Relaxed structures from a DFT study of CH3CH2CH2 adsorbed on Al/Co-terminated CoAl(110)

They can include metastable forms and reference structures, such as a clean host or a free molecule. Learned potentials proposed many of the starting structures, and made any amorphous part.

A slab (Al32C3Co32H7), relaxed in rev-vdW-DF2 with the first 32 atoms held:
74
Lattice="9.8332 0 0 -3.2777 9.2708 0 0 0 25" pbc="T T F"
Al 0 0 6
Co 2.458 0 6
Al 4.917 0 6
Co 7.375 0 6
Co -0.819 2.318 6
Al 1.639 2.318 6
Co 4.097 2.318 6
Al 6.555 2.318 6
Al -1.639 4.635 6
Co 0.819 4.635 6
Al 3.278 4.635 6
Co 5.736 4.635 6
Co -2.458 6.953 6
Al 0 6.953 6
Co 2.458 6.953 6
Al 4.917 6.953 6
Co 0.819 1.159 8.007
Al 3.278 1.159 8.007
Co 5.736 1.159 8.007
Al 8.194 1.159 8.007
Al 0 3.477 8.007
Co 2.458 3.477 8.007
Al 4.917 3.477 8.007
Co 7.375 3.477 8.007
Co -0.819 5.794 8.007
Al 1.639 5.794 8.007
Co 4.097 5.794 8.007
Al 6.555 5.794 8.007
Al -1.639 8.112 8.007
Co 0.819 8.112 8.007
Al 3.278 8.112 8.007
Co 5.736 8.112 8.007
Co 2.45 0.003 9.995
Al 4.904 0.009 10.016
Co 7.383 0.001 10
Co -0.815 2.312 9.995
Al 1.638 2.319 10.015
Co 4.092 2.326 9.996
Al 6.555 2.321 10.001
Al -1.629 4.629 10.015
Co 0.826 4.634 9.996
Co 5.734 4.645 10.003
Co 2.46 6.945 10.001
Al -0.004 6.953 10.002
Al 4.913 6.955 10.022
Co 7.363 6.952 10.005
Al 6.549 9.264 10.05
Al 3.283 4.645 10.052
Co 5.735 1.207 11.932
Co 7.352 3.458 11.924
Co -0.81 5.823 11.925
Co 0.775 8.099 11.933
Co 0.829 1.186 11.954
Co 2.437 3.461 11.955
Co 4.117 5.889 12.04
Co 5.654 8.068 12.038
Al 3.178 8.184 12.045
Al 3.288 1.153 12.139
Al 8.198 1.161 12.131
Al -0.028 3.497 12.137
Al 4.896 3.5 12.116
Al 1.64 5.791 12.132
Al 6.599 5.76 12.099
Al -1.666 8.126 12.111
C 5.355 6.652 13.671
H 4.288 6.347 13.905
H 5.334 7.782 13.853
H 7.295 6.288 14.643
H 6.146 4.962 14.806
C 6.226 6.063 14.813
C 5.801 6.612 16.176
H 5.914 7.707 16.209
H 4.748 6.373 16.386
H 6.416 6.183 16.981

A slab (Al32C3Co32H7), relaxed in rev-vdW-DF2 with the first 32 atoms held:
74
Lattice="9.8332 0 0 -3.2777 9.2708 0 0 0 25" pbc="T T F"
Al 0 0 6
Co 2.458 0 6
Al 4.917 0 6
Co 7.375 0 6
Co -0.819 2.318 6
Al 1.639 2.318 6
Co 4.097 2.318 6
Al 6.555 2.318 6
Al -1.639 4.635 6
Co 0.819 4.635 6
Al 3.278 4.635 6
Co 5.736 4.635 6
Co -2.458 6.953 6
Al 0 6.953 6
Co 2.458 6.953 6
Al 4.917 6.953 6
Co 0.819 1.159 8.007
Al 3.278 1.159 8.007
Co 5.736 1.159 8.007
Al 8.194 1.159 8.007
Al 0 3.477 8.007
Co 2.458 3.477 8.007
Al 4.917 3.477 8.007
Co 7.375 3.477 8.007
Co -0.819 5.794 8.007
Al 1.639 5.794 8.007
Co 4.097 5.794 8.007
Al 6.555 5.794 8.007
Al -1.639 8.112 8.007
Co 0.819 8.112 8.007
Al 3.278 8.112 8.007
Co 5.736 8.112 8.007
Al 0.001 -0.001 10.015
Co 2.454 0.006 9.995
Co -0.811 2.316 9.995
Co 4.089 2.317 10.001
Al 6.568 2.309 10.016
Al -1.635 4.636 10.001
Co 0.83 4.637 10.004
Al 3.281 4.633 10.022
Co 5.734 4.644 10.001
Co 2.46 6.943 10.004
Al -0.01 6.96 10.015
Co 7.368 6.955 9.995
Al 1.64 9.268 10.001
Co 4.102 9.263 9.995
Al 1.646 2.325 10.051
Al 4.912 6.944 10.051
Co 5.738 1.112 11.933
Co 7.419 3.491 11.933
Co -0.829 5.766 11.924
Co 0.842 8.131 11.924
Co 0.811 1.133 11.954
Al 5.017 3.406 12.046
Co 2.54 3.524 12.039
Co 4.08 5.702 12.039
Co 5.758 8.129 11.954
Al 3.273 1.158 12.132
Al 8.185 1.166 12.139
Al 0.028 3.464 12.113
Al 1.593 5.827 12.099
Al 6.555 5.799 12.132
Al -1.611 8.092 12.137
Al 3.299 8.09 12.113
C 2.84 4.947 13.67
H 2.883 3.827 13.877
H 3.911 5.277 13.877
H 0.936 5.222 14.719
H 1.961 6.654 14.726
C 1.985 5.553 14.815
C 2.531 5.157 16.188
H 2.528 4.062 16.309
H 3.565 5.51 16.316
H 1.92 5.59 16.993

A slab (Al32C3Co32H7), relaxed in rev-vdW-DF2 with the first 32 atoms held:
74
Lattice="9.8332 0 0 -3.2777 9.2708 0 0 0 25" pbc="T T F"
Al 0 0 6
Co 2.458 0 6
Al 4.917 0 6
Co 7.375 0 6
Co -0.819 2.318 6
Al 1.639 2.318 6
Co 4.097 2.318 6
Al 6.555 2.318 6
Al -1.639 4.635 6
Co 0.819 4.635 6
Al 3.278 4.635 6
Co 5.736 4.635 6
Co -2.458 6.953 6
Al 0 6.953 6
Co 2.458 6.953 6
Al 4.917 6.953 6
Co 0.819 1.159 8.007
Al 3.278 1.159 8.007
Co 5.736 1.159 8.007
Al 8.194 1.159 8.007
Al 0 3.477 8.007
Co 2.458 3.477 8.007
Al 4.917 3.477 8.007
Co 7.375 3.477 8.007
Co -0.819 5.794 8.007
Al 1.639 5.794 8.007
Co 4.097 5.794 8.007
Al 6.555 5.794 8.007
Al -1.639 8.112 8.007
Co 0.819 8.112 8.007
Al 3.278 8.112 8.007
Co 5.736 8.112 8.007
Al 0 0.002 10.012
Co 2.452 0.007 9.987
Co -0.81 2.318 9.995
Co 4.085 2.327 10.005
Al 6.57 2.31 10.012
Co 0.844 4.621 10.022
Al 3.281 4.63 10.03
Co 5.726 4.645 10
Al 8.193 4.637 10.003
Co 2.466 6.939 10.008
Al 4.913 6.947 10.046
Al -0.015 6.962 10.012
Co 7.366 6.957 9.995
Al 1.644 9.265 9.996
Co 4.103 9.264 9.995
Al 1.645 2.324 10.051
Co 5.732 1.13 11.927
Co 7.398 3.49 11.935
Co -0.851 5.781 11.929
Co 0.834 8.133 11.926
Co 0.803 1.143 11.951
Al 3.292 1.124 12.05
Al 5.011 3.416 12.034
Co 5.754 8.139 11.951
Al 8.179 1.17 12.149
Al -0.03 3.479 12.104
Co 4.077 5.698 12.053
Al 6.553 5.8 12.124
Al 1.545 5.861 12.052
Al -1.621 8.103 12.144
Al 3.286 8.112 12.105
Co 2.474 3.547 12.181
H 2.489 2.743 13.628
C 2.869 5.017 13.662
H 3.892 5.535 13.829
H 2.126 5.698 14.135
C 2.803 3.679 14.35
H 3.796 3.341 14.69
H 0.778 3.927 15.106
C 1.758 3.574 15.46
H 1.645 2.536 15.804
H 2.064 4.195 16.316

A slab (Al32C3Co32H7), relaxed in rev-vdW-DF2 with the first 32 atoms held:
74
Lattice="9.8332 0 0 -3.2777 9.2708 0 0 0 25" pbc="T T F"
Al 0 0 6
Co 2.458 0 6
Al 4.917 0 6
Co 7.375 0 6
Co -0.819 2.318 6
Al 1.639 2.318 6
Co 4.097 2.318 6
Al 6.555 2.318 6
Al -1.639 4.635 6
Co 0.819 4.635 6
Al 3.278 4.635 6
Co 5.736 4.635 6
Co -2.458 6.953 6
Al 0 6.953 6
Co 2.458 6.953 6
Al 4.917 6.953 6
Co 0.819 1.159 8.007
Al 3.278 1.159 8.007
Co 5.736 1.159 8.007
Al 8.194 1.159 8.007
Al 0 3.477 8.007
Co 2.458 3.477 8.007
Al 4.917 3.477 8.007
Co 7.375 3.477 8.007
Co -0.819 5.794 8.007
Al 1.639 5.794 8.007
Co 4.097 5.794 8.007
Al 6.555 5.794 8.007
Al -1.639 8.112 8.007
Co 0.819 8.112 8.007
Al 3.278 8.112 8.007
Co 5.736 8.112 8.007
Al -0.001 0.003 10.001
Al 4.915 0 10.015
Co 7.37 0.007 9.995
Co -0.822 2.329 10.005
Al 1.648 2.311 10.015
Co 4.104 2.315 9.995
Co 0.809 4.634 10.003
Al 3.274 4.635 10.001
Co 5.738 4.627 10.001
Al 8.191 4.638 10.022
Co -2.45 6.954 10.001
Co 2.449 6.955 9.995
Al 4.904 6.962 10.016
Co -0.815 9.265 9.996
Al 6.56 2.326 10.05
Al -0.007 6.945 10.051
Co 0.796 1.141 11.925
Co 2.469 3.505 11.924
Co 4.052 5.78 11.932
Co 5.734 8.158 11.933
Co 5.713 1.141 11.954
Co 7.391 3.569 12.038
Co -0.902 5.745 12.04
Al 6.454 5.865 12.046
Co 0.828 8.138 11.955
Al 3.249 1.179 12.137
Al 8.173 1.18 12.112
Al 0.047 3.446 12.099
Al 4.916 3.472 12.132
Al 1.61 5.806 12.115
Al -1.635 8.113 12.132
Al 3.287 8.105 12.139
C -1.204 4.323 13.671
H 7.558 3.975 13.863
H -1.263 5.436 13.895
H -0.253 2.615 14.671
C -0.354 3.706 14.813
H 0.673 4.11 14.771
C -0.971 3.99 16.184
H 7.851 3.561 16.254
H -1.048 5.073 16.364
H -0.36 3.552 16.987

A slab (Al32C3Co32H7), relaxed in rev-vdW-DF2 with the first 32 atoms held:
74
Lattice="9.8332 0 0 -3.2777 9.2708 0 0 0 25" pbc="T T F"
Al 0 0 6
Co 2.458 0 6
Al 4.917 0 6
Co 7.375 0 6
Co -0.819 2.318 6
Al 1.639 2.318 6
Co 4.097 2.318 6
Al 6.555 2.318 6
Al -1.639 4.635 6
Co 0.819 4.635 6
Al 3.278 4.635 6
Co 5.736 4.635 6
Co -2.458 6.953 6
Al 0 6.953 6
Co 2.458 6.953 6
Al 4.917 6.953 6
Co 0.819 1.159 8.007
Al 3.278 1.159 8.007
Co 5.736 1.159 8.007
Al 8.194 1.159 8.007
Al 0 3.477 8.007
Co 2.458 3.477 8.007
Al 4.917 3.477 8.007
Co 7.375 3.477 8.007
Co -0.819 5.794 8.007
Al 1.639 5.794 8.007
Co 4.097 5.794 8.007
Al 6.555 5.794 8.007
Al -1.639 8.112 8.007
Co 0.819 8.112 8.007
Al 3.278 8.112 8.007
Co 5.736 8.112 8.007
Co 2.468 0 9.994
Co 7.362 0.01 10.006
Al 1.638 2.319 10.001
Co 4.121 2.303 10.022
Al 6.558 2.314 10.034
Co 9.005 2.328 9.999
Co 0.81 4.639 9.995
Al 3.262 4.644 10.012
Co 5.742 4.623 10.008
Al 8.19 4.628 10.048
Co -2.453 6.947 9.994
Al 4.92 6.948 9.995
Al -0.001 6.954 10.011
Co 2.452 6.961 9.987
Al -3.263 9.263 10.012
Al 4.923 0.007 10.053
Co 0.843 1.175 11.933
Co 2.426 3.461 11.927
Co 4.113 5.818 11.925
Co 0.799 8.094 11.95
Co 5.73 8.083 11.925
Al 8.287 1.102 12.031
Al 4.825 3.543 12.049
Co -0.801 5.822 11.951
Al 3.249 1.159 12.103
Co 7.359 3.383 12.054
Al -0.002 3.485 12.127
Al 1.657 5.784 12.143
Al 6.566 5.795 12.105
Al -1.657 8.124 12.147
Al 3.288 8.077 12.052
Co 5.764 1.224 12.186
H 5.796 0.436 13.661
C 6.109 2.717 13.674
H 7.131 3.204 13.868
H 5.371 3.424 14.116
C 5.986 1.389 14.385
H 8.123 1.038 14.7
H 5.049 1.355 14.962
C 7.171 0.973 15.25
H 3.786 9.208 15.603
H 7.237 1.637 16.125
